Relaxed structures: amorphous Fe75P18Ta7

A learned potential made each cell by melting and quenching, and DFT then relaxed it at 0 K.

A cell of the glass, with its volume free (Fe73P17Ta7), relaxed in r2SCAN:
97
Lattice="10.5868 0 0 0 10.5868 0 0 0 10.5868" pbc="T T T"
Fe 9.409 0.392 0.231
P 6.853 4.648 0.231
Fe 4.943 10.538 0.245
Fe 8.489 2.924 0.368
Fe 2.751 8.678 0.427
Fe 3.339 1.924 0.614
Fe 7.907 6.703 0.915
Fe 5.184 7.87 0.941
Fe 5.872 2.709 0.982
Fe 10.216 4.462 1.038
Fe 9.449 8.681 1.134
Fe 1.137 0.113 1.464
Fe 7.456 0.488 1.726
Fe 3.667 4.103 1.751
Fe 5.564 5.634 1.827
P 5.776 9.621 2.103
Fe 1.589 5.611 2.177
P 3.309 7.167 2.191
Fe 9.556 2.155 2.342
Ta 1.411 2.924 2.338
Fe 1.08 8.374 2.448
Fe 7.91 4.473 2.499
Fe 9.759 6.571 2.535
Fe 3.541 9.455 2.604
P 9.78 10.321 2.575
Fe 5.071 1.181 2.657
P 2.828 0.943 2.79
Fe 7.715 8.776 2.757
P 7.235 2.284 3.023
Fe 5.435 3.641 3.346
P 7.556 6.647 3.283
Fe 5.238 7.626 3.493
Fe 10.153 4.388 3.565
Fe 3.703 5.615 3.821
Fe 1.113 10.545 4.083
Fe 9.624 8.53 4.216
Fe 3.44 2.526 4.267
Fe 6.03 9.951 4.267
Fe 0.737 6.403 4.405
Ta 8.56 0.641 4.484
Fe 0.135 2.23 4.61
Fe 1.912 4.261 4.552
Fe 6.343 5.364 4.623
Fe 2.919 8.161 4.618
Fe 3.726 0.202 4.879
Fe 8.316 3.323 4.918
Fe 5.932 2.014 4.994
Fe 8.923 5.945 5.211
Fe 6.938 7.734 5.307
P 4.659 6.708 5.653
Fe 0.728 8.181 5.923
Ta 4.224 4.261 6.016
Fe 0.114 4.303 6.118
P 2.143 9.915 6.219
Fe 10.278 10.372 6.193
P 5.46 0.31 6.305
Ta 1.918 1.904 6.343
Fe 2.332 6.242 6.283
Fe 7.46 9.891 6.29
P 6.557 3.583 6.555
Fe 8.95 8.072 6.622
Fe 4.767 8.734 6.565
Fe 9.784 2.011 6.784
Fe 6.309 5.712 7.124
Fe 7.47 1.569 7.218
Fe 4.727 2.182 7.327
Fe 8.667 4.094 7.402
Fe 2.276 4.118 7.556
Fe 0.012 6.235 7.617
P 8.28 6.298 7.794
Fe 3.557 0.059 7.856
Fe 4.199 6.468 7.993
Fe 6.775 8.156 7.961
P 10.465 8.774 8.073
Ta 2.277 8.353 8.282
Fe 5.966 10.399 8.428
Fe 0.572 0.701 8.463
Fe 8.655 10.21 8.451
P 2.04 5.859 8.825
Fe 2.573 2.175 8.896
Fe 6.844 3.361 8.935
Fe 0.162 3.969 8.888
P 9.171 2.008 8.967
Fe 4.666 8.54 9.274
Fe 8.875 7.783 9.404
P 5.024 1.798 9.485
Ta 4.398 4.22 9.461
Fe 6.16 6.492 9.622
Fe 8.826 5.257 9.74
Fe 7.207 1.119 9.909
P 2.356 0.103 9.959
Fe 0.499 9.368 10.129
Fe 7.117 9.157 10.449
Fe 3.46 6.418 10.54
Fe 0.568 2.093 10.558
Fe 1.975 4.179 10.565
Ta 0.438 6.738 10.575

A cell of the glass, with its volume free (Fe77P19Ta7), relaxed in r2SCAN:
103
Lattice="10.7871 0 0 0 10.7871 0 0 0 10.7871" pbc="T T T"
P 1.04 2.491 0.105
P 10.75 8.062 0.345
P 4.84 2.513 0.486
Fe 5.779 4.589 0.481
Fe 8.514 7.336 0.481
Fe 10.028 1.236 0.68
Fe 1.641 6.406 0.715
Fe 6.052 6.932 0.674
Fe 2.874 3.815 0.825
P 7.162 9.134 0.867
Fe 5.508 0.423 1.012
Fe 3.123 10.176 0.987
Fe 8.157 5.026 1.324
Fe 0.179 4.155 1.372
P 3.962 5.627 1.483
Fe 3.597 7.75 1.53
Fe 7.918 0.504 1.584
P 8.664 2.809 1.74
Fe 1.326 0.757 1.902
Fe 9.469 9.151 1.879
Fe 6.369 2.545 2.152
Fe 10.283 6.505 2.194
Fe 3.712 1.577 2.35
Fe 5.417 9.043 2.294
Ta 1.315 8.715 2.468
Fe 7.613 7.32 2.779
Fe 1.968 3.274 3.026
Fe 4.435 3.982 3.049
Fe 2.136 5.818 3.015
Fe 5.135 6.457 3.204
Fe 10.338 2.361 3.266
Fe 10.218 10.748 3.431
Fe 5.68 0.374 3.55
Fe 7.808 9.679 3.519
Fe 7.168 4.37 3.645
P 0.11 4.645 3.592
P 3.52 8.136 3.75
Fe 8.042 1.684 3.865
Fe 10.052 8.146 4.05
Fe 3.294 10.474 3.977
P 1.351 1.104 4.212
Fe 9.041 5.928 4.235
P 5.702 2.469 4.397
Fe 5.636 8.842 4.62
Fe 3.428 2.269 4.79
P 6.681 6.413 4.806
Fe 1.689 7.396 4.989
Fe 1.006 3.055 5.241
Fe 9.407 3.597 5.213
Fe 2.846 4.847 5.151
Fe 0.906 9.833 5.237
Fe 5.442 4.569 5.43
Fe 7.998 8.063 5.454
P 9.441 9.779 5.51
Fe 4.313 6.801 5.605
Fe 7.357 10.774 5.612
Fe 0.297 5.516 5.69
Fe 7.279 2.718 5.989
Fe 3.467 9.037 5.991
Ta 4.91 0.35 6.24
Ta 9.852 1.282 6.307
Fe 2.105 0.745 6.421
Fe 8.015 5.126 6.395
Fe 10.335 7.779 6.574
Fe 4.627 2.79 6.826
Fe 6.228 8.753 6.894
Fe 2.364 3.516 7.137
P 1.629 8.634 7.097
Fe 2.018 6.333 7.208
Fe 6.192 6.404 7.224
P 0.087 3.484 7.313
Fe 4.072 5.152 7.517
P 8.271 7.205 7.519
Fe 8.482 9.707 7.719
Fe 7.086 1.18 7.784
Fe 8.702 3.192 7.947
Fe 6.31 3.891 8.043
Fe 10.26 5.574 8.009
Fe 0.103 10.119 7.968
Fe 4.038 7.695 8.16
P 3.095 1.778 8.252
P 5.316 9.938 8.455
Fe 0.774 1.636 8.729
Ta 2.822 10.145 8.738
Fe 9.25 0.992 9.071
Fe 1.208 7.514 9.111
Fe 9.647 7.817 9.076
Fe 5.062 1.267 9.22
P 5.516 5.834 9.267
Fe 6.986 8.187 9.314
Fe 4.213 3.648 9.387
Ta 1.504 4.562 9.363
Ta 7.95 5.453 9.431
Fe 7.049 10.689 9.848
Fe 9.79 3.472 10.075
Fe 3.526 6.085 10.085
Ta 7.308 2.505 10.319
Fe 9.128 9.726 10.331
P 2.843 8.294 10.384
Fe 10.307 5.852 10.493
Fe 4.983 9.167 10.534
Fe 0.722 10.295 10.511
Fe 2.935 1.418 10.568

A cell of the glass, with its volume free (Fe73P17Ta7), relaxed in r2SCAN:
97
Lattice="10.6143 0 0 0 10.6143 0 0 0 10.6143" pbc="T T T"
P 8.086 3.637 0.092
Fe 9.293 9.892 0.138
Fe 3.921 8.864 0.28
P 1.418 9.113 0.286
Fe 0.831 0.653 0.396
Fe 3.989 0.868 0.368
Fe 6.616 9.934 0.379
Fe 6.015 4.942 0.502
Fe 8.397 1.448 0.632
Fe 10.419 3.022 0.81
Fe 9.357 5.267 0.956
Fe 8.044 7.748 1.009
Fe 2.2 2.519 1.45
P 4.5 2.827 1.535
Fe 3.548 4.866 1.497
Fe 2.304 7.247 1.5
Fe 5.181 6.897 1.825
Fe 10.559 9.016 1.912
P 4.995 9.972 2.027
Fe 6.14 1.347 2.069
P 10.138 6.89 2.187
Fe 1.159 5.171 2.277
Fe 8.072 9.923 2.284
Ta 2.4 10.301 2.329
Fe 10.271 1.032 2.425
Fe 7.909 3.599 2.368
Fe 7.488 6.008 2.721
P 8.158 1.445 2.993
Fe 5.555 4.318 2.96
P 0.461 3.093 3.125
Fe 6.663 8.233 3.189
Fe 3.461 6.129 3.509
Fe 4.022 8.445 3.461
Fe 4.129 1.473 3.628
Ta 2.851 3.623 3.71
Fe 1.439 7.965 3.765
Ta 9.733 5.165 3.929
Fe 9.26 8.21 3.913
P 0.37 10.002 3.853
Fe 5.751 10.344 4.185
Fe 6.654 2.037 4.482
P 1.486 5.766 4.574
Fe 5.629 6.418 4.575
Fe 8.848 0.026 4.677
Fe 1.021 1.358 4.724
Fe 9.346 2.587 4.748
Fe 7.421 4.348 4.68
Fe 2.863 10.287 4.967
Fe 5.106 3.742 5.255
Fe 7.973 6.701 5.255
P 7.089 8.791 5.279
Fe 2.955 7.434 5.644
Fe 0.83 3.775 5.664
Fe 10.544 6.894 5.89
Fe 0.684 9.359 5.948
Fe 3.025 2.321 5.985
Fe 2.956 4.827 5.988
Fe 4.851 8.966 6.035
Fe 5.043 1.156 6.137
Fe 7.742 2.6 6.648
Fe 8.943 8.929 6.58
Fe 7.105 10.583 6.645
Fe 9.138 4.669 6.698
P 4.691 6.169 6.687
Fe 9.602 0.628 6.849
Fe 6.778 5.197 6.822
Fe 1.381 0.887 7.172
P 10.21 2.734 7.192
P 3.404 10.365 7.176
P 8.787 6.87 7.38
P 1.531 7.725 7.389
Fe 6.495 7.716 7.403
Fe 4.635 3.707 7.552
Fe 1.816 3.46 7.976
P 6.069 1.75 8.051
Fe 2.88 5.677 8.189
Fe 0.239 5.99 8.293
Fe 3.977 7.934 8.251
Fe 3.746 1.653 8.469
Ta 0.053 9.437 8.609
Ta 5.404 10.047 8.723
Fe 6.929 3.696 8.762
Fe 5.371 5.699 8.811
Fe 7.98 0.511 8.945
Fe 8.06 8.667 9.02
Fe 9.807 3.921 9.131
Fe 10.282 1.49 9.154
Fe 2.538 10.344 9.321
Ta 7.994 5.967 9.447
Fe 1.909 7.527 9.529
P 1.976 2.163 9.841
Fe 3.918 3.739 9.922
Fe 6 7.677 10.032
Fe 6.044 1.985 10.343
Ta 1.464 4.928 10.391
Fe 3.844 6.402 10.395
Fe 10.263 7.408 10.495

A cell of the glass, with its volume free (Fe77P19Ta7), relaxed in r2SCAN:
103
Lattice="10.8094 0 0 0 10.8094 0 0 0 10.8094" pbc="T T T"
Fe 5.021 1.506 0.326
Fe 5.831 4.107 0.264
Fe 7.348 0.08 0.448
Fe 4.94 7.278 0.447
Fe 1.578 9.75 0.532
Fe 7.887 5.493 0.623
Fe 3.453 5.271 0.674
Fe 9.483 9.611 0.698
Fe 10.079 1.593 0.957
Fe 7.39 7.873 0.994
Fe 1.084 5.495 1.138
Fe 9.863 6.883 1.223
P 3.462 8.823 1.328
Fe 7.426 2.602 1.493
Fe 5.609 9.547 1.51
Ta 2.185 3.057 1.591
P 1.27 0.792 1.809
Fe 3.63 0.384 1.922
Ta 9.842 4.242 1.853
P 5.11 5.411 2.124
Fe 1.803 7.544 2.098
Fe 4.948 2.987 2.392
P 8.488 0.875 2.46
Fe 7.09 4.578 2.81
P 10.42 8.431 2.77
Fe 8.088 9.39 2.758
Fe 6.153 0.687 2.875
Fe 2.92 5.419 2.989
Fe 6.095 7.162 2.998
Fe 10.487 10.607 2.961
Ta 8.509 6.75 3.269
Fe 3.876 8.824 3.482
Fe 0.287 6.318 3.626
Fe 10.13 2.173 3.675
Fe 0.881 4.033 3.698
P 6.05 9.265 3.737
Fe 1.813 1.436 3.902
P 3.022 3.355 4.108
Fe 9.055 4.355 4.292
Fe 1.364 9.376 4.344
P 3.323 10.702 4.287
Fe 4.96 4.539 4.435
P 2.561 7.299 4.362
Fe 4.561 1.775 4.5
Ta 7.159 2.567 4.481
Fe 8.683 0.187 4.6
Fe 9.821 8.881 4.995
Fe 6.906 5.649 5.102
Fe 7.444 8.307 5.233
Fe 0.223 0.464 5.391
Fe 2.75 5.309 5.436
Ta 4.977 7.344 5.513
Fe 5.175 10.165 5.526
Fe 9.1 6.526 5.7
Fe 10.704 4.667 5.85
Fe 1.32 2.738 5.969
Fe 9.561 2.269 6.197
Ta 0.75 7.113 6.171
Fe 3.004 8.938 6.207
P 7.325 0.661 6.257
Fe 2.754 0.611 6.42
P 6.063 3.566 6.447
Fe 3.69 3.295 6.589
Fe 8.281 4.453 6.696
Fe 5.322 1.349 6.829
Fe 0.688 9.515 6.989
Fe 5.14 5.434 7.085
Fe 9.251 10.713 7.122
Fe 6.749 9.433 7.246
P 1.654 4.743 7.278
Fe 9.23 8.371 7.402
Fe 7.125 6.88 7.483
Fe 2.903 6.659 7.662
Fe 7.645 2.395 7.795
P 4.512 10.03 7.761
P 9.6 6.09 7.891
Ta 0.705 1.155 8.054
Fe 10.162 3.701 8.209
Fe 2.228 2.991 8.468
Fe 4.774 7.861 8.5
Fe 0.664 7.506 8.613
Fe 3.717 1.171 8.71
Fe 5.241 3.087 8.677
Fe 2.392 9.664 8.67
Fe 6.355 0.455 8.938
Fe 7.238 4.623 8.913
P 8.411 9.845 9.154
Fe 4.426 5.451 9.328
Fe 10.711 9.853 9.407
Fe 9.279 1.185 9.49
Fe 1.864 5.174 9.532
Fe 8.94 7.602 9.737
P 6.579 6.644 9.78
Fe 6.49 8.946 9.832
P 6.968 2.31 10.032
Fe 10.21 5.486 10.041
Fe 2.735 7.521 10.143
P 3.515 3.235 10.275
Fe 8.819 3.442 10.337
Fe 4.232 9.967 10.276
Fe 2.106 1.048 10.433
Fe 0.518 3.171 10.358
P 0.436 7.892 10.748
